Relaxed point defects in Sc3InN (Pm-3m)

Each is one defect in a periodic cell, named by the atoms that it adds and removes. Nearby atoms may have rearranged, and its site needn't be the most stable one. Unless it was free, the lattice is the bulk crystal's, which may come from another functional.

One interstitial H atom (HIn8N8Sc24), relaxed in r2SCAN with the lattice free:
41
Lattice="8.9037 0 0 0 8.9037 0 8.9038 8.9037 8.9319" pbc="T T T"
In 4.455 4.445 0.002
In 0.003 8.897 0.002
In 4.455 8.897 0.001
N 2.224 2.225 2.227
Sc 4.455 2.219 2.227
N 6.687 2.225 2.227
Sc 8.907 2.245 2.227
Sc 6.706 4.445 2.227
H 8.907 4.445 2.227
Sc 11.107 4.445 2.227
Sc 8.907 6.646 2.227
N 2.224 6.665 2.227
Sc 4.455 6.671 2.227
N 6.687 6.665 2.227
Sc 2.229 8.897 2.227
Sc 6.681 8.897 2.227
In 4.455 4.445 4.451
Sc 6.674 6.678 4.46
Sc 11.14 6.678 4.46
In 4.455 8.897 4.452
In 8.907 8.897 4.451
Sc 6.674 11.116 4.46
Sc 11.14 11.116 4.46
In 8.907 13.349 4.584
N 6.678 6.674 6.693
Sc 8.907 6.685 6.693
N 11.136 6.674 6.693
Sc 13.359 6.683 6.693
Sc 11.145 8.897 6.693
Sc 15.573 8.897 6.693
N 6.678 11.12 6.693
Sc 8.907 11.109 6.693
N 11.136 11.12 6.693
Sc 13.359 11.111 6.693
Sc 11.147 13.349 6.693
Sc 15.571 13.349 6.693
In 8.907 13.349 8.801
Sc 11.14 11.116 8.925
Sc 15.578 11.116 8.925
Sc 11.14 15.582 8.925
Sc 15.578 15.582 8.925
